Relaxed crystal structures

LuRhGe (Pnma), relaxed in PBEsol:
{"group": "Pnma", "cell": {"a": 6.687, "b": 4.196, "c": 7.45}, "sites": [["Lu", "4c", 0.007, 0.25, 0.6939], ["Rh", "4c", 0.1562, 0.25, 0.0645], ["Ge", "4c", 0.2842, 0.25, 0.3898]]}

LuIrGe (Pnma), relaxed in PBEsol:
{"group": "Pnma", "cell": {"a": 6.639, "b": 4.193, "c": 7.522}, "sites": [["Lu", "4c", 0.0108, 0.25, 0.69], ["Ir", "4c", 0.1608, 0.25, 0.0621], ["Ge", "4c", 0.2861, 0.25, 0.3842]]}

LuRhGe (P-62m), relaxed in r2SCAN:
{"group": "P-62m", "cell": {"a": 6.823, "c": 3.917}, "sites": [["Lu", "3g", 0.5831, 0, 0.5], ["Rh", "3f", 0.2392, 0, 0], ["Ge", "2c", "1/3", "2/3", 0], ["Ge", "1b", 0, 0, 0.5]]}

LuIrGe (P-62m), relaxed in r2SCAN:
{"group": "P-62m", "cell": {"a": 6.773, "c": 3.959}, "sites": [["Lu", "3g", 0.583, 0, 0.5], ["Ir", "3f", 0.2416, 0, 0], ["Ge", "2c", "1/3", "2/3", 0], ["Ge", "1b", 0, 0, 0.5]]}
